Relaxed point defects in SiN3Ga3C (P3m1)

Each is one defect in a periodic cell, named by the atoms that it adds and removes. Nearby atoms may have rearranged, and its site needn't be the most stable one. Unless it was free, the lattice is the bulk crystal's, which may come from another functional.

N in place of one Ga atom (C12Ga35N37Si12, charge +1, atomic moments summing to 0.6 μB), loosely relaxed in r2SCAN:
96
Lattice="0 0 10.3164 9.442 5.4513 0 0 10.9026 0" pbc="T T T"
Si 1.576 2.73 0.011
Si 4.714 2.724 0
Si 3.14 5.452 -0.001
Si 6.286 5.45 0.007
Si 1.569 8.179 -0.001
Si 4.715 8.176 0
Si 7.853 8.182 0.012
Si 3.144 10.902 0.008
Si 6.291 10.903 -0.001
Si 9.437 10.905 0.01
Si 7.861 13.63 -0.001
Si 9.435 16.344 0.013
N 1.588 2.736 1.819
N 3.137 5.455 1.814
N 6.288 5.451 1.818
N 1.572 8.181 1.813
N 4.716 8.173 1.814
N 7.842 8.189 1.82
N 3.142 10.903 1.819
N 6.295 10.905 1.813
N 9.438 10.903 1.821
N 4.716 13.624 1.814
N 7.858 13.631 1.813
N 9.436 16.33 1.82
Ga 9.435 7.268 2.426
Ga 3.145 1.817 2.512
Ga 1.569 4.544 2.513
Ga 4.709 4.54 2.503
Ga 7.86 4.542 2.511
Ga 3.142 7.269 2.512
Ga 6.286 7.267 2.512
Ga 1.569 9.993 2.514
Ga 4.721 9.992 2.502
Ga 7.863 9.997 2.513
Ga 6.289 12.72 2.513
Ga 9.436 12.726 2.503
N 9.435 7.265 4.331
N 3.128 1.816 4.442
N 1.561 4.532 4.444
N 4.709 4.54 4.431
N 7.866 4.551 4.442
N 3.141 7.269 4.445
N 6.299 7.268 4.442
N 1.561 10.004 4.445
N 4.72 9.992 4.43
N 7.868 9.983 4.444
N 6.286 12.72 4.446
N 9.436 12.724 4.43
Ga 1.52 2.698 5.063
Ga 4.701 2.724 5.122
Ga 3.134 5.444 5.122
Ga 6.28 5.447 5.113
Ga 9.433 5.502 5.065
Ga 7.908 8.148 5.062
Ga 1.564 8.187 5.123
Ga 4.725 8.176 5.12
Ga 3.149 10.898 5.115
Ga 6.296 10.895 5.122
Ga 9.436 10.911 5.115
Ga 7.866 13.636 5.122
N 1.236 2.535 7.033
N 4.644 2.704 7.049
N 3.09 5.404 7.05
N 6.269 5.443 7.035
N 9.434 5.835 7.034
N 8.197 7.982 7.033
N 4.785 8.156 7.048
N 3.161 10.893 7.036
N 6.345 10.854 7.05
N 9.437 10.923 7.037
N 7.876 13.699 7.049
N 1.551 8.25 7.051
N 9.43 7.265 7.43
Ga 3.141 7.27 7.748
Ga 6.286 12.719 7.75
Ga 3.062 1.773 7.768
Ga 1.494 4.498 7.767
Ga 4.694 4.53 7.76
Ga 7.856 4.63 7.768
Ga 6.362 7.226 7.768
Ga 7.939 9.95 7.768
Ga 4.737 9.983 7.76
Ga 1.571 10.082 7.769
Ga 9.433 12.744 7.761
C 3.132 1.815 9.782
C 1.561 4.536 9.782
C 4.712 4.541 9.788
C 7.864 4.551 9.782
C 3.141 7.268 9.778
C 6.296 7.267 9.782
C 1.563 10.003 9.783
C 4.717 9.993 9.788
C 7.869 9.987 9.782
C 6.288 12.719 9.779
C 9.436 12.721 9.788
C 9.434 7.268 9.953

N in place of one Ga atom (C12Ga35N37Si12, charge -1, atomic moments summing to 0.7 μB), loosely relaxed in r2SCAN:
96
Lattice="0 0 10.3164 9.442 5.4513 0 0 10.9026 0" pbc="T T T"
Si 0.032 5.448 0.014
Si 6.319 5.437 0.005
Si 4.751 8.174 0.018
Si 0.04 10.857 0.009
Si 6.323 10.882 0.023
Si 7.885 13.631 0.007
Si 1.602 2.718 0.05
Si 7.97 8.11 0.08
N 0.052 10.677 1.706
N 1.667 2.787 1.773
N 6.297 5.445 1.809
N 0.028 5.48 1.819
N 3.176 5.462 1.801
N 1.619 8.161 1.801
N 4.747 8.181 1.826
N 3.182 10.896 1.789
N 6.333 10.875 1.832
N 4.746 13.608 1.802
N 7.864 13.627 1.813
N 7.993 8.137 2.028
Ga 3.102 1.824 2.46
Ga 1.587 4.513 2.471
Ga 4.726 4.522 2.488
Ga 7.92 4.611 2.489
Ga 0.017 7.305 2.488
Ga 3.166 7.26 2.5
Ga 1.588 10.014 2.473
Ga 4.735 9.999 2.509
Ga 6.31 12.717 2.499
Ga 6.291 7.234 2.554
Ga 7.934 10.017 2.555
N 8.596 7.072 2.961
N 9.22 7.353 4.194
N 3.112 1.827 4.398
N 1.549 4.588 4.406
N 4.701 4.553 4.418
N 7.834 4.553 4.42
N 3.121 7.288 4.428
N 1.55 10.029 4.409
N 4.705 10.01 4.436
N 6.268 12.736 4.427
N 9.421 12.744 4.419
N 6.222 7.29 4.471
N 7.843 10.042 4.47
Ga 1.516 2.754 4.973
Ga 9.397 5.483 5.046
Ga 4.687 2.738 5.105
Ga 3.13 5.464 5.107
Ga 6.269 5.463 5.122
Ga 1.548 8.205 5.102
Ga 4.671 8.199 5.147
Ga 3.126 10.925 5.102
Ga 6.265 10.937 5.14
Ga 9.431 10.936 5.131
Ga 7.847 13.646 5.107
Ga 7.747 8.248 5.173
N 1.532 2.716 6.939
N 4.714 2.728 7.028
N 3.143 5.452 7.029
N 6.283 5.465 7.045
N 9.436 5.475 6.98
N 1.569 8.177 7.023
N 3.157 10.906 7.018
N 7.864 13.632 7.03
N 4.719 8.182 7.068
N 7.859 8.184 7.068
N 6.299 10.902 7.064
N 9.43 10.909 7.054
Ga 3.122 1.824 7.713
Ga 1.566 4.53 7.726
Ga 4.714 4.541 7.747
Ga 7.865 4.551 7.728
Ga 1.575 10.002 7.709
Ga 0.001 1.816 7.756
Ga 3.139 7.268 7.75
Ga 6.294 7.271 7.787
Ga 4.717 10.002 7.763
Ga 7.871 9.993 7.792
Ga 6.292 12.726 7.753
Ga 9.438 12.73 7.752
C 1.613 9.976 9.722
C 3.167 12.711 9.746
C 7.879 15.436 9.746
C 0.047 1.781 9.779
C 1.589 4.537 9.756
C 4.74 4.534 9.777
C 0.018 7.264 9.782
C 3.179 7.261 9.777
C 6.341 7.267 9.837
C 4.749 9.986 9.79
C 6.318 12.7 9.784
C 7.901 9.951 9.851
Si 3.164 5.443 10.311
Si 1.603 8.176 10.309
Si 3.164 10.896 10.294
Si 4.738 13.613 10.31

N in place of one Ga atom (C12Ga35N37Si12, charge -3, atomic moments summing to 0.7 μB), loosely relaxed in r2SCAN:
96
Lattice="0 0 10.3164 9.442 5.4513 0 0 10.9026 0" pbc="T T T"
Si 3.141 5.438 0.022
Si 6.291 5.44 0.023
Si 0.004 5.46 0.014
Si 7.976 8.126 0.027
Si 1.597 8.187 0.016
Si 4.754 8.164 0.017
Si 3.156 10.896 0.008
Si 6.322 10.887 0.007
Si 4.722 13.605 0.018
Si 7.877 13.642 0.023
Si 1.586 2.712 0.051
Si 0.017 10.897 0.057
N 8.407 8.58 1.697
N 1.737 2.788 1.757
N 6.209 5.321 1.82
N 3.142 5.45 1.827
N 0.045 5.558 1.816
N 7.832 7.357 1.754
N 1.63 8.177 1.819
N 4.749 8.16 1.836
N 0.035 10.696 1.757
N 3.178 10.878 1.817
N 6.31 10.902 1.826
N 4.731 13.569 1.82
N 7.865 13.626 1.827
Ga 3.094 1.798 2.503
Ga 1.525 4.475 2.49
Ga 4.659 4.462 2.507
Ga 7.902 4.615 2.495
Ga 3.154 7.249 2.512
Ga 0.032 7.34 2.502
Ga 1.567 10.028 2.508
Ga 4.741 9.983 2.511
Ga 6.306 12.727 2.509
Ga 6.208 7.105 2.595
Ga 7.934 10.129 2.581
N 1.567 4.55 4.429
N 4.705 4.528 4.439
N 7.852 4.544 4.434
N 0.002 7.284 4.434
N 3.146 7.266 4.441
N 1.579 9.987 4.438
N 4.721 9.992 4.439
N 3.151 12.712 4.435
N 6.293 12.722 4.438
N 6.252 7.262 4.493
N 9.427 7.274 4.506
N 7.855 10.026 4.481
Ga 1.521 2.699 5.084
Ga 3.132 5.441 5.119
Ga 6.287 5.434 5.139
Ga 0.013 5.461 5.128
Ga 9.436 5.506 5.083
Ga 1.574 8.188 5.125
Ga 7.904 8.152 5.099
Ga 3.136 10.905 5.119
Ga 6.283 10.912 5.142
Ga 4.706 13.615 5.124
Ga 7.87 13.644 5.117
Ga 4.703 8.184 5.152
N 1.599 2.737 7.038
N 0.005 5.463 7.045
N 3.149 5.454 7.044
N 1.582 8.169 7.046
N 0.002 10.875 7.039
N 3.155 10.898 7.039
N 4.731 13.625 7.045
N 7.869 13.625 7.043
N 6.286 5.446 7.056
N 4.711 8.184 7.065
N 7.856 8.186 7.054
N 6.282 10.91 7.055
Ga 0.017 1.807 7.731
Ga 3.146 1.816 7.755
Ga 1.571 4.535 7.761
Ga 4.714 4.536 7.764
Ga 7.873 4.547 7.765
Ga 0.003 7.274 7.763
Ga 3.147 7.262 7.771
Ga 6.299 7.274 7.766
Ga 1.573 9.995 7.755
Ga 4.718 9.997 7.774
Ga 7.869 9.996 7.754
Ga 6.3 12.723 7.767
C 0.06 1.782 9.731
C 1.569 4.549 9.777
C 4.71 4.525 9.786
C 7.861 4.544 9.781
C 0.012 7.286 9.788
C 3.165 7.26 9.798
C 6.301 7.266 9.783
C 1.603 9.983 9.766
C 4.735 9.985 9.802
C 7.876 10.009 9.757
C 3.171 12.7 9.767
C 6.308 12.716 9.795

N in place of one Si atom (C12Ga36N37Si11, charge +1), loosely relaxed in r2SCAN:
96
Lattice="0 0 10.3164 9.442 5.4513 0 0 10.9026 0" pbc="T T T"
N 0.005 0.003 0.014
Si 1.6 2.668 0.025
Si 4.744 2.739 0.009
Si 0.001 5.423 0.01
Si 3.147 5.451 0.003
Si 6.329 5.5 0.024
Si 7.844 8.12 0.025
Si 1.512 8.183 0.025
Si 4.697 8.191 0.01
Si 6.294 10.902 0.002
Si 3.111 10.953 0.024
Si 7.928 13.634 0.024
N 0.001 0.001 1.596
N 1.586 2.718 1.819
N 4.727 2.729 1.818
N 0 5.444 1.819
N 3.148 5.452 1.81
N 6.296 5.465 1.819
N 1.561 8.171 1.819
N 4.715 8.181 1.819
N 7.858 8.169 1.819
N 3.147 10.916 1.819
N 6.295 10.902 1.81
N 7.881 13.622 1.819
Ga 0 1.817 2.455
Ga 3.159 1.823 2.53
Ga 1.575 4.54 2.513
Ga 4.722 4.545 2.512
Ga 7.869 4.543 2.453
Ga -0.001 7.255 2.53
Ga 3.144 7.269 2.513
Ga 6.284 7.274 2.53
Ga 1.573 9.995 2.454
Ga 4.719 9.997 2.513
Ga 7.867 9.991 2.513
Ga 6.297 12.719 2.512
N 0 1.802 4.38
N 3.149 1.819 4.444
N 1.574 4.536 4.434
N 4.725 4.547 4.433
N 7.88 4.55 4.38
N 3.139 7.271 4.434
N 6.291 7.27 4.444
N 1.56 10.002 4.38
N 4.715 9.999 4.434
N 7.866 9.987 4.434
N 6.3 12.721 4.433
N 9.441 12.716 4.444
Ga 1.565 2.716 5.119
Ga 4.726 2.729 5.123
Ga -0.001 5.445 5.123
Ga 6.306 5.449 5.118
Ga 3.147 5.451 5.127
Ga 9.441 5.451 5.093
Ga 1.569 8.189 5.119
Ga 4.715 8.18 5.123
Ga 7.876 8.167 5.119
Ga 3.134 10.901 5.118
Ga 6.294 10.902 5.127
Ga 7.871 13.639 5.118
N 4.721 2.726 7.044
N 0 5.45 7.045
N 9.44 5.45 7.001
N 4.72 8.177 7.045
N 1.556 2.709 7.052
N 6.315 5.444 7.051
N 3.147 5.451 7.053
N 1.568 8.199 7.052
N 7.885 8.161 7.052
N 3.125 10.896 7.052
N 6.294 10.902 7.053
N 7.872 13.649 7.051
Ga 3.149 1.818 7.74
Ga 1.568 4.532 7.742
Ga 4.729 4.543 7.742
Ga 3.14 7.277 7.742
Ga 6.291 7.269 7.74
Ga 4.709 9.995 7.742
Ga 7.872 9.984 7.742
Ga 6.299 12.727 7.743
Ga 9.441 12.716 7.74
Ga 7.905 4.564 7.756
Ga 9.441 7.22 7.759
Ga 1.531 10.017 7.758
C 0.001 1.594 9.838
C 1.559 4.493 9.781
C 4.767 4.554 9.781
C 8.051 4.648 9.833
C 3.111 7.304 9.781
C 6.27 7.282 9.78
C 7.881 9.945 9.781
C 4.671 10.006 9.781
C 1.38 10.105 9.837
C 3.172 12.733 9.78
C 9.44 12.691 9.78
C 6.327 12.753 9.781

N in place of one Si atom (C12Ga36N37Si11, charge -1), loosely relaxed in r2SCAN:
96
Lattice="0 0 10.3164 9.442 5.4513 0 0 10.9026 0" pbc="T T T"
Si 4.721 2.745 0.006
Si 3.19 5.48 0.001
Si 6.404 5.495 0.024
Si 1.554 8.127 0.032
Si 4.715 8.196 0.007
Si 3.03 10.944 0.024
Si 6.244 10.935 0.002
Si 7.881 13.584 0.031
N 0.002 10.278 0.196
N 9.44 16.155 1.606
N 1.597 2.746 1.786
N 4.72 2.726 1.823
N 3.171 5.45 1.818
N 6.325 5.456 1.831
N 1.574 8.119 1.838
N 4.714 8.179 1.824
N 7.837 8.198 1.787
N 3.11 10.907 1.832
N 6.266 10.901 1.818
N 9.438 10.885 1.814
N 7.859 13.573 1.838
Ga 9.437 7.188 2.226
Ga 3.129 1.828 2.505
Ga 1.576 4.534 2.496
Ga 4.739 4.544 2.507
Ga 3.158 7.251 2.527
Ga 6.303 7.28 2.506
Ga 1.565 9.939 2.5
Ga 4.696 9.998 2.509
Ga 7.859 9.986 2.497
Ga 6.276 12.704 2.528
Ga 9.436 12.688 2.534
Ga 7.871 15.392 2.501
N 9.437 7.229 4.277
N 1.573 4.542 4.422
N 4.729 4.541 4.436
N 6.284 7.259 4.429
N 1.56 9.983 4.422
N 4.704 9.994 4.437
N 7.86 9.993 4.422
N 3.147 12.71 4.428
N 7.873 15.436 4.422
N 3.142 7.267 4.45
N 6.29 12.719 4.451
N 9.438 12.712 4.458
Ga 1.541 2.701 5.07
Ga 4.708 2.724 5.13
Ga 3.148 5.442 5.128
Ga 6.307 5.447 5.138
Ga 9.438 5.47 5.108
Ga 4.723 8.176 5.13
Ga 7.892 8.152 5.069
Ga 3.125 10.898 5.137
Ga 6.287 10.894 5.129
Ga 9.438 10.887 5.126
Ga 1.568 8.178 5.151
Ga 7.867 13.63 5.15
N 1.566 2.736 6.997
N 4.715 2.731 7.049
N 3.16 5.459 7.048
N 9.439 5.501 7.03
N 4.72 8.185 7.049
N 7.868 8.188 6.997
N 6.275 10.912 7.048
N 9.438 10.907 7.044
N 6.327 5.446 7.069
N 1.565 8.2 7.077
N 3.108 10.898 7.068
N 7.87 13.654 7.076
Ga 3.121 1.831 7.746
Ga 1.575 4.541 7.747
Ga 6.31 7.283 7.745
Ga 7.858 9.992 7.747
Ga 4.739 4.55 7.76
Ga 7.932 4.579 7.815
Ga 3.146 7.278 7.759
Ga 9.436 7.311 7.821
Ga 1.502 10.03 7.816
Ga 4.694 10.004 7.76
Ga 6.289 12.73 7.759
Ga 9.437 12.715 7.77
C 3.131 1.851 9.781
C 1.625 4.604 9.777
C 4.795 4.563 9.794
C 3.16 7.286 9.79
C 6.303 7.308 9.779
C 9.437 7.521 9.756
C 4.634 10.018 9.794
C 7.809 10.056 9.778
C 6.278 12.744 9.79
C 9.436 12.687 9.798
C 1.36 9.958 9.895
C 8.071 15.415 9.893
Si 1.548 2.781 10.28
Si 7.887 8.236 10.28
Si 9.439 10.891 10.31

N in place of one Si atom (C12Ga36N37Si11, charge -3), loosely relaxed in r2SCAN:
96
Lattice="0 0 10.3164 9.442 5.4513 0 0 10.9026 0" pbc="T T T"
Si 0.006 5.441 -0.001
Si 4.734 13.63 0
N 8.626 5.925 0.079
N 1.558 2.686 1.797
N 3.141 5.418 1.811
N 0.011 5.451 1.816
N 6.278 5.454 1.799
N 1.603 8.144 1.797
N 4.719 8.177 1.811
N 7.856 8.187 1.798
N 3.19 10.892 1.798
N 6.32 10.923 1.811
N 4.725 13.618 1.817
N 7.894 13.657 1.795
Ga 1.569 4.505 2.492
Ga 4.727 4.534 2.496
Ga 7.873 4.573 2.499
Ga 3.151 7.245 2.496
Ga 9.414 7.243 2.496
Ga 0.02 7.289 2.493
Ga 6.302 7.262 2.493
Ga 1.621 9.964 2.473
Ga 4.743 10 2.496
Ga 7.878 9.992 2.495
Ga 3.137 12.69 2.493
Ga 6.323 12.74 2.492
N 0.046 10.873 2.629
N 1.582 4.546 4.421
N 4.705 4.531 4.42
N 3.169 7.234 4.421
N 0.005 7.271 4.424
N 6.292 7.268 4.421
N 4.761 9.99 4.421
N 7.87 10.013 4.42
N 3.148 12.712 4.424
N 6.296 12.71 4.421
N 7.763 4.489 4.465
N 9.434 7.385 4.464
N 1.717 9.91 4.455
Ga 0.031 10.884 4.829
Ga 1.573 2.726 5.137
Ga 3.151 5.437 5.122
Ga 6.278 5.448 5.129
Ga 0.007 5.452 5.109
Ga 1.602 8.158 5.137
Ga 4.719 8.177 5.109
Ga 7.862 8.192 5.128
Ga 3.177 10.886 5.137
Ga 6.307 10.905 5.122
Ga 4.724 13.621 5.11
Ga 7.866 13.627 5.138
N 0.035 10.882 6.894
N 0.002 5.443 7.033
N 3.145 5.438 7.045
N 6.274 5.468 7.038
N 1.578 8.145 7.042
N 4.703 8.188 7.029
N 7.843 8.188 7.038
N 3.177 10.915 7.043
N 6.305 10.911 7.044
N 4.728 13.63 7.034
N 1.58 2.718 7.054
N 7.878 13.625 7.057
Ga 7.923 4.594 7.712
Ga 9.424 7.195 7.71
Ga 6.275 7.28 7.747
Ga 1.567 4.522 7.758
Ga 4.73 4.541 7.765
Ga 0.011 7.266 7.761
Ga 3.141 7.265 7.769
Ga 1.565 9.998 7.784
Ga 4.721 10 7.768
Ga 7.874 9.988 7.765
Ga 3.153 12.71 7.762
Ga 6.307 12.734 7.759
C 7.916 4.762 9.732
C 9.277 7.122 9.729
C 1.761 9.885 9.726
C 1.542 4.465 9.784
C 4.72 4.531 9.79
C 3.157 7.201 9.791
C 0.037 7.258 9.784
C 6.227 7.307 9.757
C 4.785 10.017 9.79
C 7.877 10.005 9.79
C 3.168 12.694 9.786
C 6.34 12.781 9.785
Si 1.516 2.586 10.296
Si 3.143 5.398 10.313
Si 6.314 5.511 10.299
Si 7.824 8.132 10.297
Si 1.618 8.197 10.284
Si 4.701 8.188 10.304
Si 3.151 10.855 10.285
Si 6.338 10.934 10.313
Si 7.961 13.745 10.295

N in place of one Si atom (C12Ga36N37Si11, charge -5), loosely relaxed in r2SCAN:
96
Lattice="0 0 10.3164 9.442 5.4513 0 0 10.9026 0" pbc="T T T"
Si 0.034 5.454 0.003
Si 3.165 5.458 0.022
Si 6.257 5.475 0.035
Si 4.744 8.201 0.015
Si 7.944 8.183 0.008
Si 6.342 10.908 0.035
Si 4.743 13.621 0.016
Si 7.916 13.657 0.049
N 8.937 15.278 0.065
N 9.188 16.001 1.164
N 4.717 2.731 1.834
N 1.602 2.787 1.793
N 0.014 5.475 1.827
N 3.153 5.482 1.839
N 6.262 5.458 1.847
N 1.571 8.223 1.803
N 4.734 8.188 1.834
N 7.913 8.163 1.829
N 3.188 10.913 1.791
N 6.319 10.889 1.851
N 7.815 13.6 1.851
Ga 0.075 1.542 2.424
Ga 1.33 10.226 2.357
Ga 3.101 1.805 2.479
Ga 1.575 4.548 2.501
Ga 4.713 4.548 2.517
Ga 0.004 7.327 2.485
Ga 3.122 7.325 2.493
Ga 6.336 7.279 2.504
Ga 4.706 10.007 2.502
Ga 7.907 9.964 2.509
Ga 6.283 12.71 2.521
Ga 7.952 4.608 2.555
N 3.142 1.837 4.42
N 1.573 4.572 4.434
N 4.702 4.551 4.445
N 3.148 7.282 4.431
N 6.28 7.295 4.443
N 1.574 9.989 4.436
N 4.723 10.005 4.436
N 7.859 10.016 4.442
N 9.429 12.727 4.428
N 7.819 4.54 4.519
N 9.423 7.34 4.516
N 6.272 12.721 4.454
Ga 0.006 0.037 5.097
Ga 1.558 2.742 5.128
Ga 4.703 2.733 5.136
Ga 3.136 5.473 5.131
Ga 6.271 5.478 5.138
Ga 1.564 8.207 5.114
Ga 4.709 8.198 5.138
Ga 3.121 10.908 5.098
Ga 6.287 10.908 5.143
Ga 9.437 10.915 5.124
Ga 7.856 13.63 5.14
Ga 7.869 8.196 5.156
N 1.599 2.743 7.044
N 3.14 5.47 7.049
N 6.252 5.484 7.046
N 9.441 5.454 7.049
N 1.561 8.161 7.028
N 3.17 10.935 7.011
N 9.439 10.898 7.046
N 4.733 2.742 7.059
N 4.709 8.194 7.063
N 7.839 8.191 7.07
N 6.298 10.91 7.06
N 7.863 13.62 7.054
Ga 0.005 1.814 7.823
Ga 3.147 1.821 7.772
Ga 1.572 4.541 7.783
Ga 4.708 4.56 7.779
Ga 7.856 4.573 7.753
Ga 0.001 7.272 7.774
Ga 3.128 7.297 7.796
Ga 6.29 7.284 7.798
Ga 1.583 10.009 7.799
Ga 4.7 10.015 7.795
Ga 7.872 9.991 7.8
Ga 6.302 12.724 7.804
C 1.964 9.829 9.637
C 0.021 2.043 9.719
C 7.637 4.473 9.715
C 4.707 4.539 9.804
C 1.623 4.582 9.799
C 0.027 7.234 9.78
C 3.202 7.227 9.815
C 6.304 7.297 9.821
C 4.829 10.006 9.812
C 7.887 10.035 9.823
C 3.178 12.728 9.787
C 6.303 12.692 9.824
Si 1.555 2.731 10.303
Si 1.614 8.222 10.297
Si 3.197 10.877 10.293

N in place of one Si atom (C12Ga36N37Si11, charge -2, atomic moments summing to 0.6 μB), loosely relaxed in r2SCAN:
96
Lattice="0 0 10.3164 9.442 5.4513 0 0 10.9026 0" pbc="T T T"
Si 1.516 2.604 -0.001
Si 3.141 5.401 -0.001
Si 0.005 5.455 0.002
Si 4.701 8.188 -0.001
Si 4.719 13.622 0.003
Si 7.947 13.738 0.001
N 1.557 2.694 1.805
N 3.146 5.421 1.81
N 0.009 5.456 1.815
N 6.284 5.451 1.801
N 1.603 8.148 1.802
N 4.722 8.176 1.817
N 7.863 8.186 1.801
N 3.186 10.891 1.801
N 6.32 10.919 1.81
N 4.721 13.617 1.816
N 7.887 13.657 1.806
Ga 1.571 4.516 2.495
Ga 4.725 4.531 2.503
Ga 7.874 4.566 2.528
Ga 3.151 7.248 2.501
Ga 0.022 7.292 2.497
Ga 6.302 7.263 2.501
Ga 9.424 7.251 2.527
Ga 1.61 9.972 2.479
Ga 4.74 10 2.5
Ga 7.879 9.996 2.503
N 0.034 10.882 2.485
Ga 3.136 12.689 2.496
Ga 6.316 12.735 2.496
N 1.582 4.544 4.421
N 4.711 4.533 4.424
N 3.168 7.241 4.425
N 0.007 7.27 4.424
N 6.295 7.267 4.424
N 4.755 9.988 4.424
N 7.871 10.007 4.424
N 3.149 12.712 4.424
N 6.297 12.711 4.422
N 7.787 4.499 4.477
N 9.437 7.359 4.476
N 1.688 9.927 4.451
Ga 0.032 10.884 4.891
Ga 1.579 2.727 5.133
Ga 3.15 5.441 5.122
Ga 6.281 5.449 5.131
Ga 0.009 5.452 5.11
Ga 1.599 8.163 5.135
Ga 4.722 8.176 5.117
Ga 7.862 8.189 5.131
Ga 3.171 10.887 5.134
Ga 6.304 10.904 5.122
Ga 4.724 13.619 5.11
Ga 7.869 13.621 5.134
N 0.042 10.877 6.911
N 0.005 5.445 7.034
N 3.144 5.438 7.045
N 6.279 5.464 7.044
N 1.581 8.147 7.042
N 4.713 8.181 7.04
N 7.848 8.184 7.044
N 3.176 10.909 7.041
N 6.305 10.911 7.044
N 4.727 13.626 7.034
N 1.583 2.718 7.05
N 7.879 13.622 7.052
Ga 4.725 4.537 7.749
Ga 7.923 4.583 7.683
Ga 9.433 7.199 7.682
Ga 7.874 9.992 7.749
Ga 1.567 4.524 7.753
Ga 0.014 7.268 7.756
Ga 3.144 7.263 7.766
Ga 6.282 7.274 7.753
Ga 1.577 9.991 7.785
Ga 4.723 9.998 7.766
Ga 3.152 12.706 7.755
Ga 6.305 12.733 7.753
C 7.924 4.768 9.709
C 9.273 7.108 9.708
C 1.739 9.898 9.732
C 1.539 4.472 9.783
C 4.718 4.521 9.779
C 3.157 7.205 9.792
C 0.025 7.278 9.783
C 6.244 7.296 9.781
C 4.782 10.015 9.791
C 7.883 10.008 9.779
C 3.148 12.693 9.783
C 6.335 12.784 9.785
Si 6.263 5.492 10.312
N 8.723 5.866 10.3
Si 1.617 8.204 10.293
Si 7.816 8.182 10.312
Si 3.144 10.853 10.293
Si 6.332 10.932 10.315

N in place of one Si atom (C12Ga36N37Si11, charge -4, atomic moments summing to 0.6 μB), loosely relaxed in r2SCAN:
96
Lattice="0 0 10.3164 9.442 5.4513 0 0 10.9026 0" pbc="T T T"
Si 0.021 5.443 0.002
Si 3.168 5.464 0.02
Si 6.29 5.479 0.032
Si 4.739 8.193 0.016
Si 7.94 8.181 0.011
Si 6.311 10.907 0.027
Si 4.734 13.626 0.017
Si 7.907 13.624 0.038
N 9.018 15.274 0.09
N 9.231 16.006 1.207
N 4.714 2.732 1.833
N 1.591 2.78 1.799
N 0.004 5.469 1.824
N 3.153 5.481 1.835
N 6.269 5.463 1.841
N 1.563 8.222 1.809
N 4.727 8.189 1.832
N 7.905 8.167 1.832
N 3.152 10.915 1.796
N 6.293 10.89 1.842
N 7.821 13.6 1.842
Ga 1.345 10.215 2.413
Ga 0.067 1.578 2.466
Ga 3.1 1.817 2.489
Ga 1.571 4.548 2.502
Ga 4.715 4.552 2.516
Ga 7.931 4.605 2.534
Ga 0 7.313 2.489
Ga 3.119 7.32 2.495
Ga 6.33 7.285 2.508
Ga 4.688 10.007 2.504
Ga 7.89 9.968 2.507
Ga 6.281 12.712 2.518
N 3.145 1.838 4.426
N 1.579 4.573 4.433
N 4.713 4.554 4.444
N 3.149 7.281 4.43
N 6.285 7.293 4.444
N 4.72 10.008 4.434
N 7.856 10.019 4.439
N 6.279 12.727 4.448
N 9.434 12.725 4.428
N 7.841 4.548 4.488
N 9.426 7.352 4.525
N 1.58 9.987 4.45
Ga 0.013 0.048 5.095
Ga 1.564 2.749 5.135
Ga 4.709 2.736 5.134
Ga 3.144 5.472 5.128
Ga 6.286 5.475 5.136
Ga 1.568 8.198 5.115
Ga 4.712 8.196 5.132
Ga 3.127 10.912 5.107
Ga 6.288 10.913 5.135
Ga 9.438 10.911 5.121
Ga 7.864 13.636 5.13
Ga 7.867 8.203 5.159
N 0.004 0.007 7.045
N 1.602 2.744 7.049
N -0.001 5.442 7.043
N 3.152 5.464 7.05
N 1.568 8.156 7.032
N 3.17 10.929 7.022
N 7.868 13.622 7.047
N 4.734 2.739 7.057
N 6.277 5.473 7.052
N 4.714 8.189 7.057
N 7.842 8.191 7.071
N 6.301 10.911 7.056
Ga 0.007 1.822 7.819
Ga 3.148 1.824 7.77
Ga 1.577 4.541 7.781
Ga 4.72 4.555 7.775
Ga 7.876 4.564 7.751
Ga 0.001 7.263 7.762
Ga 3.138 7.284 7.786
Ga 6.295 7.282 7.793
Ga 1.579 10.003 7.758
Ga 4.713 10.011 7.776
Ga 7.872 9.989 7.796
Ga 6.304 12.725 7.792
C 1.875 9.849 9.645
C 0.019 2.035 9.722
C 7.722 4.471 9.734
C 3.165 1.831 9.79
C 4.727 4.545 9.804
C 1.622 4.585 9.8
C 0.015 7.222 9.772
C 3.187 7.247 9.81
C 6.305 7.296 9.817
C 4.774 10.001 9.801
C 7.863 10.028 9.821
C 6.293 12.697 9.816
Si 1.546 2.737 10.308
Si 1.58 8.198 10.31
Si 3.17 10.9 10.304
